Relaxed structures: I-42m Cu2CdSnS4(001) on F-43m GaAs(110)

3 cells of Cu2CdSnS4(001) on 4 of GaAs(110), with [1-10] along [1-10]; the film is strained by +1.6% and −4.2% in the plane and +1.8% along its normal. The learned potential PET-MAD placed the film on the substrate, for up to three pairs of terminations. DFT then relaxed up to 6 Å on each side of the interface, with the rest of the substrate held and the rest of the film rigid, and the same atoms of each slab alone.

The interface (48 As, 15 Cd, 30 Cu, 48 Ga, 60 S and 15 Sn atoms), relaxed in r2SCAN+rVV10:
216
Lattice="-7.9899 0 0 -3.9949 -11.2994 0 0 0 64" pbc="T T F"
As -7.998 -10.071 6.931
As -4.003 -10.071 6.931
As -7.998 -4.421 6.931
As -4.003 -4.421 6.931
Ga -9.995 -8.879 7.6
Ga -6 -8.879 7.6
Ga -6 -3.229 7.6
Ga -2.005 -3.229 7.6
Ga -7.991 -11.285 9.084
Ga -3.996 -11.285 9.084
Ga -7.991 -5.635 9.084
Ga -3.996 -5.635 9.084
As -9.99 -7.053 9.184
As -5.995 -7.053 9.184
As -5.995 -1.403 9.184
As -2 -1.403 9.184
As -7.991 -9.912 11.15
As -3.996 -9.912 11.15
Ga -9.988 -8.489 11.182
Ga -5.992 -8.489 11.182
As -7.991 -4.263 11.15
As -3.996 -4.263 11.15
Ga -5.992 -2.839 11.182
Ga -1.998 -2.839 11.182
As -9.987 -7.062 13.164
As -5.992 -7.062 13.164
Ga -7.99 -5.65 13.164
Ga -3.995 -5.65 13.164
As -5.992 -1.412 13.164
As -1.998 -1.412 13.164
Ga -3.995 0 13.164
Ga 0 0 13.164
As -7.99 -9.887 15.161
As -3.995 -9.887 15.161
Ga -9.987 -8.475 15.161
Ga -5.992 -8.475 15.161
As -7.99 -4.237 15.161
As -3.995 -4.237 15.161
Ga -5.992 -2.825 15.161
Ga -1.998 -2.825 15.161
As -9.987 -7.062 17.158
As -5.992 -7.062 17.158
Ga -7.99 -5.65 17.158
Ga -3.995 -5.65 17.158
As -5.992 -1.412 17.158
As -1.998 -1.412 17.158
Ga -3.995 0 17.158
Ga 0 0 17.158
As -7.99 -9.887 19.156
As -3.995 -9.887 19.156
Ga -9.987 -8.475 19.156
Ga -5.992 -8.475 19.156
As -7.99 -4.237 19.156
As -3.995 -4.237 19.156
Ga -5.992 -2.825 19.156
Ga -1.998 -2.825 19.156
As -9.987 -7.062 21.153
As -5.992 -7.062 21.153
Ga -7.99 -5.65 21.153
Ga -3.995 -5.65 21.153
As -5.992 -1.412 21.153
As -1.998 -1.412 21.153
Ga -3.995 0 21.153
Ga 0 0 21.153
As -7.99 -9.887 23.151
As -3.995 -9.887 23.151
Ga -9.987 -8.475 23.151
Ga -5.992 -8.475 23.151
As -7.99 -4.237 23.151
As -3.995 -4.237 23.151
Ga -5.992 -2.825 23.151
Ga -1.998 -2.825 23.151
As -9.985 -7.052 25.14
As -6 -7.052 25.133
Ga -7.994 -5.64 25.129
Ga -7.986 -0.03 25.121
Ga -3.995 -5.642 25.162
As -5.978 -1.443 25.169
As -2.006 -1.439 25.171
Ga -3.996 -0.01 25.158
As -3.996 -9.798 27.044
Ga -9.947 -8.461 27.134
Ga -6.039 -8.448 27.136
As -7.988 -4.186 27.12
As -7.998 -9.915 27.184
As -3.98 -4.27 27.224
Ga -5.968 -2.814 27.227
Ga -2.012 -2.788 27.246
Ga -8 -0.268 28.623
Ga -7.941 -5.996 28.684
Ga -4.02 -6.05 28.923
Ga -4.062 -0.179 29.105
As -9.906 -7.266 29.278
As -6.044 -7.336 29.302
As -6.051 -1.566 29.315
As -2.001 -1.479 29.31
Cu -8.519 -8.367 30.943
Cu -8.055 -1.23 30.925
S -8.115 -10.46 31.504
S -3.937 -10.428 31.644
Cu -4.01 -4.971 31.595
S -3.91 -2.866 31.784
S -8.087 -3.237 31.857
S -4.101 -7.043 32.023
S -7.954 -6.529 32.057
Cd -6.036 -10.568 33.053
Sn -10.037 -10.583 33.162
Cd -6.008 -3.095 33.249
Sn -1.986 -3.044 33.325
Cd -10.007 -6.79 33.472
Sn -6.056 -6.831 33.477
S -6.001 -1.1 34.8
S -2.018 -1.127 34.801
S -9.998 -8.842 34.888
S -6.038 -8.771 34.886
S -5.986 -4.951 34.974
S -2.029 -4.807 34.989
Cu -8.022 -8.697 36.041
Cu -4.018 -8.701 36.005
Cu -7.999 -4.926 36.041
Cu -7.998 -1.162 35.983
Cu -4.015 -1.161 35.986
Cu -4.011 -4.929 36.078
S -7.937 -10.583 37.323
S -4.082 -10.574 37.324
S -8.077 -6.808 37.324
S -3.942 -6.817 37.323
S -7.937 -3.05 37.323
S -4.082 -3.041 37.324
Cd -10.004 -10.581 38.797
Sn -6.009 -10.582 38.822
Sn -10.004 -6.816 38.822
Cd -6.009 -6.814 38.797
Sn -6.009 -3.049 38.822
Cd -2.014 -3.048 38.797
S -6.006 -8.749 40.406
S -10.009 -8.646 40.408
S -2.011 -4.983 40.406
S -6.014 -4.88 40.408
S -6.006 -1.216 40.406
S -2.019 -1.114 40.408
Cu -8.008 -8.695 41.548
Cu -4.013 -4.929 41.548
Cu -8.008 -1.163 41.548
Cu -4.015 -8.695 41.562
Cu -8.009 -4.929 41.562
Cu -4.015 -1.163 41.562
S -8.077 -10.574 42.852
S -3.942 -10.583 42.852
S -7.937 -6.817 42.852
S -4.082 -6.808 42.852
S -3.942 -3.05 42.852
S -8.077 -3.041 42.852
Cd -6.009 -10.581 44.325
Cd -10.004 -6.814 44.325
Cd -6.009 -3.048 44.325
Sn -10.004 -10.582 44.351
Sn -6.009 -6.816 44.351
Sn -2.014 -3.049 44.351
S -10.001 -8.749 45.935
S -6.014 -8.646 45.936
S -6.006 -4.983 45.935
S -2.019 -4.88 45.936
S -2.011 -1.216 45.935
S -6.014 -1.114 45.936
Cu -8.009 -8.695 47.09
Cu -4.013 -8.695 47.077
Cu -8.008 -4.929 47.077
Cu -4.015 -4.929 47.09
Cu -8.009 -1.163 47.09
Cu -4.013 -1.163 47.077
S -7.937 -10.583 48.38
S -4.082 -10.574 48.381
S -8.077 -6.808 48.381
S -3.942 -6.817 48.38
S -7.937 -3.05 48.38
S -4.082 -3.041 48.381
Cd -10.004 -10.581 49.854
Sn -6.009 -10.582 49.88
Sn -10.004 -6.816 49.88
Cd -6.009 -6.814 49.854
Sn -6.009 -3.049 49.88
Cd -2.014 -3.048 49.854
S -6.006 -8.749 51.464
S -10.009 -8.646 51.465
S -2.011 -4.983 51.464
S -6.014 -4.88 51.465
S -6.006 -1.216 51.464
S -2.019 -1.114 51.465
Cu -8.007 -8.703 52.602
Cu -4.014 -8.702 52.62
Cu -8.009 -4.935 52.62
Cu -4.012 -4.936 52.602
Cu -8.007 -1.17 52.602
Cu -4.014 -1.169 52.62
S -8.091 -10.58 53.887
S -3.93 -10.588 53.886
S -7.925 -6.821 53.886
S -4.096 -6.814 53.887
S -3.93 -3.055 53.886
S -8.091 -3.047 53.887
Sn -10.006 -10.587 55.42
Cd -6.009 -10.584 55.367
Cd -10.004 -6.817 55.367
Sn -6.011 -6.821 55.42
Cd -6.009 -3.051 55.367
Sn -2.016 -3.054 55.42
S -10.128 -8.756 56.994
S -5.885 -8.649 57
S -6.133 -4.989 56.994
S -1.89 -4.883 57
S -2.138 -1.223 56.994
S -5.885 -1.116 57
Cu -8.007 -8.695 57.077
Cu -4.012 -4.929 57.077
Cu -8.007 -1.163 57.077

The strained slab of I-42m Cu2CdSnS4(001) alone (15 Cd, 30 Cu, 60 S and 15 Sn atoms), relaxed in r2SCAN+rVV10:
120
Lattice="-7.9899 0 0 -3.9949 -11.2994 0 0 0 38.4" pbc="T T F"
Cu -8.014 -8.69 6.489
Cu -4.019 -4.923 6.489
Cu -8.014 -1.157 6.489
S -8.131 -10.79 6.588
S -3.895 -10.357 6.589
S -4.136 -7.024 6.588
S -7.89 -6.59 6.589
S -8.131 -3.257 6.588
S -3.895 -2.824 6.589
Cd -6.012 -10.578 8.033
Cd -10.007 -6.812 8.033
Cd -6.012 -3.045 8.033
Sn -10.008 -10.577 8.146
Sn -6.013 -6.811 8.146
Sn -2.018 -3.045 8.146
S -10.005 -8.724 9.705
S -6.021 -8.666 9.704
S -6.01 -4.957 9.705
S -2.026 -4.9 9.704
S -2.015 -1.191 9.705
S -6.021 -1.133 9.704
Cu -8.011 -8.696 10.843
Cu -4.017 -8.696 10.829
Cu -8.012 -4.93 10.829
Cu -4.016 -4.93 10.843
Cu -8.011 -1.163 10.843
Cu -4.017 -1.163 10.829
S -7.945 -10.584 12.138
S -4.09 -10.575 12.139
S -8.085 -6.808 12.139
S -3.95 -6.817 12.138
S -7.945 -3.051 12.138
S -4.09 -3.042 12.139
Cd -10.012 -10.581 13.612
Sn -6.017 -10.583 13.638
Sn -10.012 -6.816 13.638
Cd -6.017 -6.815 13.612
Sn -6.017 -3.05 13.638
Cd -2.022 -3.049 13.612
S -6.014 -8.75 15.221
S -10.017 -8.647 15.223
S -2.019 -4.984 15.221
S -6.022 -4.881 15.223
S -6.014 -1.217 15.221
S -2.027 -1.114 15.223
Cu -8.016 -8.696 16.364
Cu -4.022 -8.696 16.377
Cu -8.017 -4.93 16.377
Cu -4.021 -4.93 16.364
Cu -8.016 -1.163 16.364
Cu -4.022 -1.163 16.377
S -8.085 -10.575 17.668
S -3.95 -10.584 17.667
S -7.945 -6.817 17.667
S -4.09 -6.808 17.668
S -3.95 -3.051 17.667
S -8.085 -3.042 17.668
Cd -6.017 -10.581 19.141
Cd -10.012 -6.815 19.141
Cd -6.017 -3.049 19.141
Sn -10.012 -10.583 19.166
Sn -6.017 -6.816 19.166
Sn -2.022 -3.05 19.166
S -10.008 -8.75 20.75
S -6.022 -8.647 20.752
S -6.014 -4.984 20.75
S -2.027 -4.881 20.752
S -2.019 -1.217 20.75
S -6.022 -1.114 20.752
Cu -8.017 -8.696 21.906
Cu -4.021 -8.696 21.893
Cu -8.016 -4.93 21.893
Cu -4.022 -4.93 21.906
Cu -8.017 -1.163 21.906
Cu -4.021 -1.163 21.893
S -7.945 -10.584 23.196
S -4.09 -10.575 23.197
S -8.085 -6.808 23.197
S -3.95 -6.817 23.196
S -7.945 -3.051 23.196
S -4.09 -3.042 23.197
Cd -10.012 -10.581 24.669
Sn -6.017 -10.583 24.695
Sn -10.012 -6.816 24.695
Cd -6.017 -6.815 24.669
Sn -6.017 -3.05 24.695
Cd -2.022 -3.049 24.669
S -6.014 -8.75 26.279
S -10.017 -8.647 26.281
S -2.019 -4.984 26.279
S -6.022 -4.881 26.281
S -6.014 -1.217 26.279
S -2.027 -1.114 26.281
Cu -8.015 -8.703 27.418
Cu -4.022 -8.702 27.435
Cu -8.017 -4.936 27.435
Cu -4.02 -4.937 27.418
Cu -8.015 -1.17 27.418
Cu -4.022 -1.169 27.435
S -8.098 -10.581 28.703
S -3.938 -10.588 28.702
S -7.933 -6.822 28.702
S -4.103 -6.814 28.703
S -3.938 -3.055 28.702
S -8.098 -3.048 28.703
Sn -10.014 -10.588 30.236
Cd -6.017 -10.584 30.182
Cd -10.012 -6.818 30.182
Sn -6.019 -6.821 30.236
Cd -6.017 -3.051 30.182
Sn -2.024 -3.055 30.236
S -10.136 -8.756 31.809
S -5.893 -8.65 31.816
S -6.141 -4.99 31.809
S -1.898 -4.883 31.816
S -2.146 -1.223 31.809
S -5.893 -1.117 31.816
Cu -8.015 -8.696 31.892
Cu -4.02 -4.93 31.892
Cu -8.015 -1.163 31.892
